Relaxed point defects in GaLaSrO4 (Cmcm)

Each is one defect in a periodic cell, named by the atoms that it adds and removes. Nearby atoms may have rearranged, and its site needn't be the most stable one. Unless it was free, the lattice is the bulk crystal's, which may come from another functional.

One interstitial H atom (Ga12HLa12O48Sr12, charge +1), loosely relaxed in r2SCAN:
85
Lattice="0 0 -10.8763 8.154 6.3134 -5.4382 8.154 -6.3134 -5.4382" pbc="T T T"
Ga 10.867 -3.06 -17.67
La 13.621 -1.39 -17.717
O 10.785 -1.091 -17.734
Sr 10.88 1.337 -17.67
O 13.553 0.968 -17.515
O 9.497 -3.115 -16.299
O 12.235 -3.084 -16.327
O 9.512 3.168 -16.317
O 8.241 -5.37 -15.065
Ga 8.161 -2.887 -14.964
O 10.857 1.105 -15.004
La 8.177 1.401 -14.989
La 13.575 1.386 -14.969
Ga 10.889 3.105 -14.969
Sr 8.139 4.873 -14.951
Sr 10.925 -1.325 -14.937
O 8.119 -0.962 -14.812
O 13.589 -0.981 -14.836
H 7.716 -4.867 -14.415
O 6.829 -3.474 -13.674
O 9.483 -3.231 -13.603
O 6.807 3.048 -13.615
O 4.069 3.135 -13.588
O 9.507 3.112 -13.607
O 12.248 3.099 -13.61
Ga 5.473 -3.163 -12.266
La 13.6 -1.414 -12.266
O 5.61 -1.163 -12.335
O 10.838 -1.109 -12.274
Sr 10.854 1.339 -12.26
O 8.075 5.199 -12.297
Ga 10.857 -3.094 -12.244
La 2.688 -1.412 -12.244
La 8.154 -1.375 -12.159
Sr 5.433 1.314 -12.243
Ga 8.15 3.203 -12.238
Sr 8.207 -5.01 -12.085
O 2.73 0.949 -12.108
O 8.175 0.981 -12.103
O 13.582 0.963 -12.122
O 6.819 -3.157 -10.884
O 4.082 -3.083 -10.906
O 9.519 -3.148 -10.854
O 12.233 -3.106 -10.89
O 6.783 3.18 -10.882
O 9.515 3.22 -10.886
O 5.384 1.099 -9.583
O 10.917 1.122 -9.583
La 2.746 1.399 -9.554
La 8.167 1.42 -9.551
La 13.42 1.378 -9.618
O 8.124 -5.243 -9.526
Ga 8.159 -3.274 -9.504
Sr 10.867 -1.354 -9.517
Sr 5.438 -1.348 -9.534
O 8.165 -0.956 -9.455
Ga 5.429 3.09 -9.524
Ga 10.859 3.168 -9.521
Sr 8.137 4.958 -9.495
O 2.717 -0.996 -9.43
O 13.589 -0.993 -9.424
O 6.795 -3.177 -8.165
O 9.52 -3.229 -8.153
O 4.057 3.109 -8.165
O 6.791 3.101 -8.165
O 9.508 3.099 -8.158
O 12.248 3.128 -8.169
La 2.728 -1.394 -6.863
La 8.176 -1.374 -6.916
O 5.408 -1.096 -6.86
Sr 8.143 -4.976 -6.789
Ga 5.445 -3.061 -6.806
Sr 5.42 1.332 -6.797
Ga 8.146 3.182 -6.805
O 8.157 5.187 -6.825
O 2.704 0.96 -6.682
O 8.148 0.977 -6.704
O 4.061 -3.107 -5.463
O 6.816 -3.111 -5.442
O 6.787 3.148 -5.437
Sr 5.402 -1.336 -4.069
O 5.339 1.088 -4.121
La 2.767 1.382 -4.083
Ga 5.42 3.086 -4.082
O 2.712 -1.008 -3.967

One interstitial H atom (Ga12HLa12O48Sr12, charge -1), loosely relaxed in r2SCAN:
85
Lattice="0 0 -10.8763 8.154 6.3134 -5.4382 8.154 -6.3134 -5.4382" pbc="T T T"
O 12.251 -3.087 -18.991
O 13.77 1.1 -17.945
O 10.604 -1.117 -17.813
Ga 10.861 -3.076 -17.676
La 13.605 -1.281 -17.658
Sr 10.883 1.306 -17.64
O 9.514 -3.171 -16.314
O 12.23 -2.997 -16.294
H 12.35 0.023 -16.301
O 12.23 3.049 -16.303
O 9.516 3.222 -16.287
Ga 8.168 -3.154 -14.952
Sr 10.881 -1.259 -14.955
O 8.177 -0.963 -14.991
O 8.083 -5.173 -14.948
La 13.608 1.331 -14.939
La 8.192 1.407 -14.935
Ga 10.86 3.121 -14.923
Sr 8.155 5.007 -14.944
O 10.61 1.162 -14.788
O 13.77 -1.051 -14.649
O 9.548 -3.161 -13.612
O 4.095 -3.134 -13.605
O 12.251 -3.131 -13.554
O 6.845 -2.986 -13.579
O 6.822 3.134 -13.594
O 12.25 3.133 -13.607
O 9.531 3.32 -13.53
Sr 8.167 -4.945 -12.258
Ga 5.456 -3.125 -12.239
Ga 10.879 -3.068 -12.231
La 2.786 -1.382 -12.192
La 8.203 -1.372 -12.2
La 13.651 -1.371 -12.217
O 5.323 -1.094 -12.184
O 10.799 -1.076 -12.216
O 2.761 1.011 -12.172
O 8.162 0.996 -12.194
O 13.603 1.023 -12.239
Sr 5.433 1.378 -12.201
Sr 10.853 1.365 -12.213
Ga 8.141 3.289 -12.212
O 8.027 5.262 -12.197
O 9.503 -3.162 -10.875
O 6.79 -3.114 -10.866
O 12.221 -3.111 -10.852
O 6.789 3.166 -10.857
O 12.22 3.161 -10.871
O 9.502 3.211 -10.849
O 8.03 -5.214 -9.536
Ga 8.141 -3.244 -9.511
Sr 5.436 -1.329 -9.515
Sr 10.849 -1.316 -9.51
O 2.76 -0.965 -9.546
O 13.603 -0.976 -9.478
O 8.158 -0.942 -9.522
O 5.322 1.141 -9.538
O 10.793 1.127 -9.505
La 2.787 1.429 -9.531
La 8.193 1.42 -9.524
La 13.648 1.421 -9.498
Ga 10.878 3.12 -9.494
Ga 5.457 3.173 -9.48
Sr 8.17 4.995 -9.474
O 9.532 -3.275 -8.194
O 6.822 -3.09 -8.129
O 6.844 3.034 -8.142
O 9.546 3.207 -8.113
Sr 8.154 -4.96 -6.785
Ga 5.439 -3.108 -6.794
La 2.777 -1.365 -6.76
La 8.185 -1.365 -6.787
O 5.338 -1.085 -6.796
O 2.731 1 -6.764
Sr 5.438 1.354 -6.774
Ga 8.167 3.203 -6.771
O 8.081 5.221 -6.784
O 8.177 1.011 -6.728
O 6.787 -3.114 -5.43
O 6.788 3.159 -5.416
Sr 5.438 -1.312 -4.074
O 2.731 -0.949 -4.076
O 5.34 1.131 -4.052
La 2.777 1.411 -4.088
Ga 5.442 3.151 -4.051

One interstitial H atom (Ga12HLa12O48Sr12, atomic moments summing to 0.7 μB), loosely relaxed in r2SCAN:
85
Lattice="0 0 -10.8763 8.154 6.3134 -5.4382 8.154 -6.3134 -5.4382" pbc="T T T"
O 12.245 -3.103 -19.006
O 13.67 1.034 -17.766
Ga 10.876 -3.084 -17.659
La 13.654 -1.369 -17.698
O 10.717 -1.09 -17.716
Sr 10.855 1.359 -17.676
O 9.517 -3.163 -16.294
O 12.238 -3.06 -16.304
H 12.297 0.027 -16.3
O 12.237 3.108 -16.294
O 9.517 3.216 -16.307
O 8.074 -5.184 -14.946
Ga 8.156 -3.188 -14.938
Sr 10.86 -1.31 -14.922
O 8.169 -0.956 -14.944
O 10.719 1.14 -14.883
La 8.194 1.417 -14.944
La 13.655 1.417 -14.9
Ga 10.874 3.132 -14.939
Sr 8.162 5.005 -14.942
O 13.672 -0.984 -14.826
O 4.085 -3.156 -13.592
O 9.524 -3.166 -13.59
O 6.811 -3.077 -13.571
O 12.24 -3.115 -13.567
O 6.812 3.141 -13.596
O 9.527 3.234 -13.566
Sr 8.165 -4.956 -12.23
Ga 5.443 -3.097 -12.22
Ga 10.877 -3.083 -12.22
La 2.764 -1.378 -12.22
La 8.188 -1.377 -12.21
La 13.634 -1.366 -12.23
O 5.34 -1.087 -12.208
O 10.788 -1.082 -12.222
O 2.742 1.006 -12.197
O 8.168 1.003 -12.205
O 13.607 1.015 -12.228
Sr 5.438 1.36 -12.219
Sr 10.875 1.359 -12.22
Ga 8.162 3.233 -12.223
O 8.065 5.232 -12.222
O 9.516 -3.161 -10.858
O 6.797 -3.111 -10.86
O 12.234 -3.104 -10.864
O 6.797 3.157 -10.862
O 9.516 3.21 -10.864
O 8.07 -5.185 -9.504
Ga 8.161 -3.186 -9.501
Sr 5.444 -1.314 -9.507
Sr 10.875 -1.312 -9.504
O 2.746 -0.957 -9.522
O 8.171 -0.954 -9.511
O 13.607 -0.961 -9.49
O 5.34 1.132 -9.52
O 10.788 1.13 -9.504
La 2.76 1.426 -9.509
La 8.19 1.419 -9.509
La 13.636 1.416 -9.498
Ga 5.442 3.135 -9.501
Ga 10.876 3.129 -9.502
Sr 8.167 5.003 -9.493
O 4.092 -3.162 -8.154
O 9.528 -3.187 -8.157
O 6.811 3.119 -8.153
O 6.812 -3.094 -8.127
O 9.524 3.212 -8.134
Sr 8.162 -4.957 -6.782
Ga 5.442 -3.073 -6.777
La 2.755 -1.368 -6.777
La 8.191 -1.366 -6.779
O 5.349 -1.077 -6.782
O 2.734 1.003 -6.772
O 8.169 1.008 -6.766
Sr 5.442 1.356 -6.784
Ga 8.157 3.233 -6.787
O 8.069 5.232 -6.782
O 4.08 -3.158 -5.419
O 6.796 -3.105 -5.425
O 6.795 3.157 -5.423
Sr 5.442 -1.31 -4.061
O 2.735 -0.954 -4.071
O 5.352 1.128 -4.067
La 2.756 1.414 -4.068
Ga 5.439 3.121 -4.067
